Relaxed structures: amorphous C90B5N5 at 3.233 g/cm³

A learned potential made each cell by melting and quenching, and DFT then relaxed it at 0 K.

A cell of the glass, at a fixed density (5 B, 90 C and 5 N atoms), relaxed in r2SCAN+rVV10:
100
Lattice="8.5222 0 0 0 8.5222 0 0 0 8.5222" pbc="T T T"
C 6.494 4.562 0.118
C 5.295 5.38 0.121
C 2.209 8.107 0.227
C 3.332 7.034 0.35
C 6.826 7.539 0.49
C 6.78 1.654 0.749
C 8.252 1.776 0.683
B 1.553 5.085 0.71
C 8.442 3.276 0.801
C 5.709 6.638 0.838
C 4.127 3.336 0.89
C 4.908 0.442 1.019
C 6.374 0.298 1.12
C 4.221 4.805 1.061
C 2.975 5.698 1.066
C 4.514 7.514 1.135
C 0.667 6.437 1.272
C 1.192 3.729 1.403
C 6.963 3.931 1.358
C 1.847 0.408 1.468
C 7.856 7.001 1.589
C 0.426 0.982 1.784
C 6.329 2.704 1.825
C 4.763 2.663 2.034
C 6.56 6.337 2.098
C 4.707 1.193 2.349
C 1.702 3.061 2.487
C 4.786 4.893 2.48
C 6.322 4.985 2.549
C 2.723 6.003 2.483
C 8.145 8.321 2.496
C 6.702 0.094 2.56
C 4.514 7.404 2.634
C 2.45 0.365 2.67
C 1.499 6.466 2.674
C 0.777 1.912 2.991
C 6.026 7.374 2.992
C 3.849 0.165 3.058
C 4.448 3.577 3.159
C 4.03 6.071 3.151
C 6.017 1.133 3.297
C 6.68 2.444 3.307
C 2.888 3.555 3.38
C 1.492 0.793 3.705
C 8.123 2.463 3.926
C 0.353 8.267 3.865
C 6.469 4.74 4.077
C 1.1 6.892 4.066
C 5.752 3.328 4.221
N 6.458 7.092 4.311
C 0.107 3.785 4.368
C 7.924 4.888 4.378
C 4.185 0.29 4.474
C 2.592 4.067 4.589
C 4.308 6.056 4.629
C 5.623 0.777 4.673
C 5.808 5.918 4.841
C 0.126 6.065 4.835
N 3.423 1.417 4.939
C 2.081 1.094 5.039
C 8.066 0.218 5.165
C 1.301 3.68 5.241
C 2.425 7.182 5.236
C 3.896 7.5 5.166
C 6.543 8.25 5.202
C 8.324 1.762 5.342
C 3.613 4.832 5.301
C 1.265 2.167 5.558
B 5.514 2.154 5.552
C 4.059 1.885 6.125
B 1.803 8.385 6.111
C 0.041 6.49 6.173
C 0.301 8.035 6.227
C 5.966 6.127 6.329
C 3.971 4.444 6.534
C 5.978 7.656 6.528
C 2.425 6.724 6.555
C 4.451 7.885 6.633
N 6.381 2.15 6.839
B 7.833 2.271 6.821
B 1.123 3.979 6.925
C 3.507 3.034 6.982
C 7.352 6.043 6.956
C 3.937 0.695 7.122
C 2.014 2.772 7.148
C 4.757 5.571 7.231
C 1.252 6.331 7.283
C 3.735 6.77 7.381
C 2.476 0.44 7.49
C 1.579 1.557 7.603
N 8.287 3.654 7.571
C 7.125 7.528 7.637
C 8.436 8.288 7.623
C 7.406 4.75 7.681
C 0.125 1.271 7.845
N 1.496 5.096 7.751
C 5.968 1.801 8.003
C 4.628 1.261 8.298
C 3.999 2.627 8.326
C 0.959 7.333 8.446

A cell of the glass, at a fixed density (5 B, 90 C and 5 N atoms), relaxed in r2SCAN+rVV10:
100
Lattice="8.5222 0 0 0 8.5222 0 0 0 8.5222" pbc="T T T"
C 2.355 5.824 0.087
C 8.293 6.076 0.138
C 0.562 3.838 0.168
C 1.017 6.811 0.302
C 0.38 0.825 0.392
C 5.921 3.115 0.455
C 7.938 4.742 0.672
C 1.474 1.668 0.882
C 4.539 3.642 0.937
C 6.799 2.047 1.054
C 6.029 0.75 1.159
C 4.653 5.08 1.287
C 1.059 3.017 1.378
C 3.181 5.749 1.386
C 8.434 0.084 1.548
C 3.658 1.367 1.511
C 7.013 8.323 1.649
C 3.602 2.877 1.651
C 0.74 7.377 1.717
C 3.321 7.169 1.862
C 2.314 0.904 2.05
C 2.32 3.56 2.052
C 4.842 0.706 2.214
C 7.852 4.448 2.158
N 2.225 5.001 2.174
C 4.517 7.718 2.231
C 2.094 7.871 2.23
C 5.507 5.459 2.447
C 7.528 2.127 2.462
C 0.031 3.182 2.502
C 6.879 7.322 2.517
C 5.583 6.808 2.552
C 8.243 0.876 2.743
C 8.201 6.788 2.902
C 6.626 4.68 3.026
C 8.066 5.372 3.252
C 2.363 1.516 3.409
C 2.237 2.978 3.467
B 1.969 5.551 3.562
N 6.709 2.223 3.699
C 1.866 7.247 3.655
B 5.232 1.52 3.786
C 0.74 3.343 3.912
C 6.117 3.59 3.933
C 8.366 0.466 4.023
C 3.404 3.679 4.06
C 0.404 7.534 4.077
C 4.677 3.018 4.192
C 0.631 4.856 4.175
N 3.205 4.955 4.231
C 2.747 0.833 4.493
C 2.818 7.89 4.584
C 7.657 1.605 4.832
C 4.019 7.208 4.877
C 0.237 2.538 5.04
C 3.827 5.746 5.226
C 5.392 0.863 5.317
C 5.478 3.637 5.323
B 5.344 7.874 5.256
C 6.572 7.097 5.443
C 0.426 6.874 5.468
C 0.377 5.291 5.62
B 6.47 5.631 5.702
C 3.039 1.4 5.807
C 5.025 5.027 5.894
C 6.648 1.47 5.996
B 1.865 7.317 5.976
C 7.766 7.433 6.037
N 7.594 4.86 6.114
C 4.286 1.207 6.212
N 2.036 3.511 6.269
C 2.658 5.955 6.26
C 0.912 2.545 6.366
C 6.175 2.898 6.439
C 1.582 4.882 6.497
C 1.889 1.403 6.784
C 7.27 3.804 7.055
C 1.824 8.444 7.098
C 7.865 8.049 7.336
C 7.027 0.788 7.391
C 4.527 5.028 7.406
C 3.395 6.074 7.517
C 4.681 1.39 7.64
C 5.234 2.727 7.64
C 8.427 2.938 7.585
C 2.655 3.406 7.657
C 4.098 3.705 7.848
C 3.901 7.398 7.804
C 3.035 8.387 7.945
C 5.225 7.648 8.045
C 0.703 8.173 7.98
C 5.724 0.473 8.142
C 2.36 2.001 8.135
C 1.712 4.573 8.061
C 7.382 6.882 8.13
C 6.047 6.638 8.23
C 7.817 1.719 8.335
C 3.512 1.153 8.493
C 6.678 4.31 8.453
C 5.558 5.342 8.454

A cell of the glass, at a fixed density (5 B, 90 C and 5 N atoms), relaxed in r2SCAN+rVV10:
100
Lattice="8.5222 0 0 0 8.5222 0 0 0 8.5222" pbc="T T T"
C 7.204 0.486 0.1
C 0.296 3.716 0.143
C 4.878 7.076 0.138
C 8.004 7.621 0.229
C 5.612 3.388 0.304
C 4.764 0.97 0.501
C 0.821 5.043 0.476
N 2.792 3.247 0.618
C 6.544 4.48 0.644
B 2.175 0.754 0.737
C 0.028 2.575 0.819
N 1.889 7.846 0.835
B 2.289 4.626 1.031
C 3.322 5.692 1.131
C 5.339 2.184 1.194
B 5.751 5.961 1.153
C 4.804 8.152 1.297
B 6.772 0.873 1.595
C 0.012 5.493 1.729
C 2.599 6.983 1.702
C 8.039 7.04 1.694
C 7.329 4.494 1.801
C 2.816 2.827 2.03
C 4.551 5.416 2.048
N 6.008 8.188 1.983
C 1.946 1.586 2.081
C 0.481 1.994 2.089
C 6.633 6.892 2.07
C 4.443 2.683 2.336
C 3.825 7.742 2.338
C 8.069 0.929 2.495
C 2.215 4.182 2.696
C 4.977 4.089 2.819
C 0.929 5.305 2.901
C 8.438 8.075 2.948
C 6.602 4.015 2.999
C 1.884 6.566 2.96
C 4.275 6.485 3.086
C 2.222 0.751 3.298
C 3.662 0.374 3.42
C 4.584 1.639 3.433
C 1.325 7.921 3.447
C 8.245 2.087 3.467
C 6.706 6.487 3.562
C 5.94 1.366 3.723
C 6.894 2.642 3.745
C 3.006 6.163 3.885
C 2.944 4.588 3.969
C 0.189 5.026 4.12
C 7.245 5.104 4.081
C 5.334 6.508 4.086
C 7.423 7.75 4.114
C 4.351 4.15 4.203
N 6.295 0.199 4.378
C 1.84 1.5 4.5
C 0.536 1.919 4.643
B 4.759 2.705 4.79
C 3.92 8.314 4.818
C 5.098 5.26 4.939
C 1.561 7.699 4.858
C 5.282 7.774 4.907
C 6.382 3.082 5.114
C 2.903 7.21 5.114
C 2.238 4.49 5.29
C 6.415 4.588 5.297
C 0.895 4.789 5.279
C 7.886 7.464 5.512
C 2.322 1.154 5.756
C 0.7 7.439 5.817
C 3.632 0.727 5.951
C 0.314 1.848 6.005
C 4.41 1.993 6.111
C 6.66 2.304 6.313
C 4.902 5.803 6.332
C 5.606 7.184 6.301
C 2.978 4.424 6.537
C 7.061 7.045 6.473
C 0.443 4.694 6.648
C 1.4 1.388 6.734
C 2.818 7.073 6.698
C 5.683 1.582 6.78
C 7.919 2.337 6.974
C 3.847 3.2 6.986
C 5.863 4.852 6.976
C 3.559 5.778 7.056
C 1.317 7.034 7.105
C 3.647 8.427 7.181
C 8.476 3.634 7.326
C 5.079 7.925 7.463
C 5.112 3.737 7.611
C 0.559 5.803 7.606
C 7.634 6.474 7.762
C 5.802 0.632 7.907
N 1.034 0.877 8.039
C 3.165 2.515 8.116
C 6.705 5.353 8.078
C 8.191 1.541 8.263
C 0.938 7.901 8.293
C 3.421 1.045 8.369
C 3.915 6.099 8.433

A cell of the glass, at a fixed density (5 B, 90 C and 5 N atoms), relaxed in r2SCAN+rVV10:
100
Lattice="8.5222 0 0 0 8.5222 0 0 0 8.5222" pbc="T T T"
C 2.623 8.144 0.1
C 4.067 2.028 0.161
C 2.685 2.276 0.223
C 5.892 3.602 0.209
C 7.301 3.212 0.274
N 1.788 5.232 0.304
C 6.04 6.406 0.291
C 8.12 4.511 0.355
C 5.957 0.286 0.523
C 0.41 1.673 0.643
C 5.444 5.014 0.626
B 3.116 5.204 0.708
C 5.02 7.546 0.665
C 8.513 0.168 0.808
C 5.093 2.723 1.039
C 5.026 1.294 1.117
N 7.842 2.365 1.231
C 0.753 4.805 1.198
C 7.123 6.763 1.18
C 1.799 1.722 1.275
C 7.144 8.318 1.304
C 2.239 0.183 1.443
C 8.059 5.649 1.385
C 0.903 8.211 1.831
C 5.283 4.719 2.135
N 3.17 5.258 2.116
C 4.53 7.44 2.127
C 5.089 3.219 2.407
C 1.187 4.073 2.375
C 3.356 8.476 2.386
C 4.484 0.98 2.51
C 1.72 2.624 2.482
C 7.191 6.106 2.524
C 7.755 2.522 2.59
B 4.162 6.087 2.773
C 6.842 8.502 2.75
C 6.201 5.175 3.029
C 0.512 7.666 2.97
C 5.389 8.371 3.018
C 6.426 2.856 3.121
C 2.157 4.892 3.077
C 0.426 3.086 3.18
C 4.229 2.282 3.308
C 7.63 7.312 3.328
B 7.157 1.344 3.438
C 2.769 2.512 3.535
C 2.749 8.355 3.729
C 6.374 4.044 4.041
C 1.513 7.483 3.967
C 1.988 6.049 4.084
C 2.648 3.919 4.157
C 2.382 1.21 4.291
C 3.573 6.179 4.252
C 5.168 8.183 4.487
C 0.274 3.248 4.684
C 3.732 7.694 4.674
C 7.344 6.978 4.76
C 4.71 2.36 4.857
C 7.576 4.18 4.92
C 3.768 4.735 4.855
C 7.33 1.031 4.978
C 5.109 3.862 4.964
C 5.915 7.085 5.127
C 1.562 3.899 5.208
C 1.285 1.046 5.283
C 5.674 1.058 5.317
C 1.231 5.413 5.278
B 8.118 5.712 5.301
C 0.943 8.083 5.323
C 0.014 1.954 5.448
C 7.899 8.187 5.562
C 2.759 1.1 5.733
C 3.233 8.161 5.988
C 3.596 2.294 6.051
C 6.986 4.516 6.182
C 3.262 4.899 6.294
C 2.562 3.441 6.416
C 5.564 4.221 6.352
C 2.012 5.906 6.447
C 1.938 7.479 6.382
C 5.344 6.76 6.488
C 5.275 0.772 6.785
C 8.275 2.283 6.842
C 7.532 5.615 6.864
C 4.397 7.96 6.914
C 4.532 5.229 6.976
B 7.495 8.07 7.14
C 4.559 2.051 7.231
C 5.702 3.071 7.306
C 6.569 6.655 7.389
C 7.004 2.253 7.537
C 6.466 0.701 7.675
C 2.007 2.76 7.665
N 0.009 5.213 7.705
C 1.278 5.504 7.66
C 1.56 7.986 7.696
C 0.7 2.286 7.788
C 0.26 8.114 8.016
C 3.899 7.787 8.286
N 4.24 5.108 8.384

A cell of the glass, at a fixed density (5 B, 90 C and 5 N atoms), relaxed in r2SCAN+rVV10:
100
Lattice="8.5222 0 0 0 8.5222 0 0 0 8.5222" pbc="T T T"
C 3.907 2.233 0.106
C 6.107 0.883 0.213
C 7.694 3.057 0.271
C 2.822 5.535 0.296
C 3.093 8.121 0.294
C 5.183 3.046 0.364
C 2.585 3.015 0.567
C 1.507 8.455 0.559
C 4.279 0.796 0.669
C 7.711 6.948 0.911
C 0.763 7.026 0.94
C 5.604 5.252 1.039
C 7.221 5.436 0.98
N 2.819 4.377 1.097
C 5.005 6.622 1.096
C 3.433 6.714 1.072
C 6.892 0.723 1.592
C 1.272 0.839 1.697
C 8.371 1.238 1.815
C 2.181 2.123 1.758
C 5.896 3.025 1.845
C 7.536 3.298 1.81
C 4.465 0.895 2.141
C 6.995 7.809 2.125
C 7.718 4.757 2.266
C 5.859 1.574 2.423
C 5.454 4.369 2.36
C 2.752 6.478 2.417
C 1.138 6.598 2.423
C 2.898 4.785 2.48
C 5.6 7.174 2.457
N 3.392 1.7 2.566
C 8.457 2.421 2.657
C 1.405 2.911 2.722
C 0.484 5.279 3.002
C 4.573 8.144 3.049
C 1.64 4.332 3.104
C 4.179 4.308 3.12
B 1.447 0.339 3.249
C 6.586 4.817 3.256
N 3.287 7.458 3.348
C 0.72 7.573 3.565
C 7.706 7.954 3.621
C 6.017 6.151 3.688
C 6.082 1.389 3.928
C 3.42 2.116 3.938
C 8.382 1.992 4.129
C 2.047 2.559 4.067
C 4.403 3.214 4.083
C 5.06 0.309 4.358
C 7.463 0.86 4.359
C 1.254 1.432 4.421
C 6.858 7.046 4.53
C 5.761 2.745 4.586
C 6.784 3.877 4.596
C 1.887 3.952 4.587
C 4.158 4.673 4.603
C 0.299 5.539 4.67
C 1.212 6.799 4.832
B 2.974 7.235 4.816
C 3.862 1.015 5.01
C 5.211 5.605 4.966
C 8.09 3.168 5.088
C 2.923 4.706 5.24
C 5.717 7.829 5.317
C 0.68 4.188 5.353
C 7.546 6.003 5.434
N 2.86 0.081 5.546
C 4.594 6.786 5.64
C 6.432 4.952 5.652
C 1.653 0.909 5.775
C 7.639 0.736 5.935
C 5.516 2.379 6
C 4.329 1.767 6.195
C 0.814 7.22 6.293
C 6.434 0.031 6.405
C 0.54 0.163 6.467
B 7.804 2.288 6.454
C 2.582 5.124 6.594
C 8.15 6.395 6.787
N 6.435 2.774 6.938
C 1.269 4.311 6.851
C 2.087 1.71 7.066
C 1.96 6.699 7.115
B 6.366 4.398 7.188
C 4.365 6.676 7.16
C 3.524 1.857 7.266
C 3.151 7.546 7.409
C 0.328 5.21 7.636
C 3.757 5.273 7.635
C 1.506 2.996 7.681
C 6.131 8.355 7.748
C 0.953 0.811 7.851
C 0.198 2.299 7.91
B 7.123 7.04 7.919
C 5.497 7.058 8.108
C 6.342 2.345 8.3
C 5.117 4.48 8.265
C 7.636 4.55 8.271
C 1.391 6.071 8.397

A cell of the glass, at a fixed density (5 B, 90 C and 5 N atoms), relaxed in r2SCAN+rVV10:
100
Lattice="8.5222 0 0 0 8.5222 0 0 0 8.5222" pbc="T T T"
C 5.705 0.317 0.064
C 4.498 1.261 0.121
C 7.126 2.199 0.256
C 7.802 7.188 0.32
C 0.135 2.456 0.409
C 0.661 6.577 0.51
C 3.983 7.039 0.575
C 1.607 7.878 0.568
C 3.973 5.493 0.683
C 5.367 7.595 0.739
N 6.017 3.21 0.831
C 6.725 4.588 0.783
B 8.096 0.093 0.867
C 6.804 0.936 0.906
C 2.673 4.737 1.006
C 6.568 6.834 1.106
C 8.223 4.433 1.226
C 4.083 0.98 1.666
C 6.138 5.554 1.748
C 0.574 2.173 1.803
N 2.079 2.289 1.821
C 0.533 5.686 1.765
C 2.654 1.145 1.877
B 4.374 7.939 1.865
C 1.731 8.503 1.946
C 0.377 0.648 2.138
B 2.838 3.567 2.112
C 4.688 5.366 2.071
C 5.512 3.038 2.302
C 1.903 5.301 2.316
C 6.51 1.19 2.42
C 8.249 3.31 2.401
C 6.933 6.587 2.519
C 5.092 1.632 2.59
C 4.4 3.993 2.736
C 6.911 2.702 2.907
C 4.017 6.481 2.882
C 8.325 6.263 2.963
C 2.594 6.341 3.25
C 1.923 7.663 3.229
C 1.847 4.053 3.333
C 4.812 7.522 3.415
C 8.426 0.323 3.513
C 6.926 0.297 3.622
C 0.41 3.778 3.63
C 6.288 7.38 3.588
C 0.492 7.491 3.744
C 2.664 0.116 4.041
C 4.912 1.406 4.106
C 8.3 5.088 4.11
C 4.152 0.034 4.274
C 4.035 3.854 4.278
C 7.017 2.614 4.471
N 6.877 4.935 4.482
C 2.006 1.116 4.609
C 0.486 1.222 4.582
C 2.621 4.232 4.641
B 6.314 6.217 4.641
C 0.039 2.694 4.672
C 6.362 1.268 4.755
C 4.173 2.474 4.773
B 2.304 5.689 4.964
C 0.316 7.128 5.179
C 6.413 3.773 5.34
C 0.594 5.723 5.291
C 2.918 1.954 5.432
C 4.878 3.587 5.557
C 4.284 8.459 5.748
C 2.199 3.285 5.829
C 8.414 0.792 5.995
C 5.761 6.366 5.974
C 0.684 3.022 6.057
N 3.099 6.252 6.24
C 8.397 7.877 6.223
C 3.596 0.895 6.349
C 6.77 1.105 6.325
C 5.192 7.608 6.509
C 0.794 1.708 6.734
C 0.071 5.398 6.675
C 4.521 6.187 6.738
C 6.921 3.716 6.848
C 8.408 3.964 7
C 7.015 6.032 6.967
C 4.276 3.689 7.22
C 2.359 6.711 7.242
C 6.26 8.416 7.215
C 2.685 3.431 7.303
C 6.51 2.344 7.353
C 7.437 7.398 7.372
C 2.227 1.904 7.714
C 1.196 5.865 7.734
C 3.3 0.822 7.775
C 6.357 4.923 7.808
C 4.743 5.071 7.803
C 0.894 1.563 8.134
C 5.112 2.627 8.062
C 1.833 4.443 8.289
C 2.872 7.734 8.271
N 0.707 0.231 8.407
C 0.424 3.834 8.505
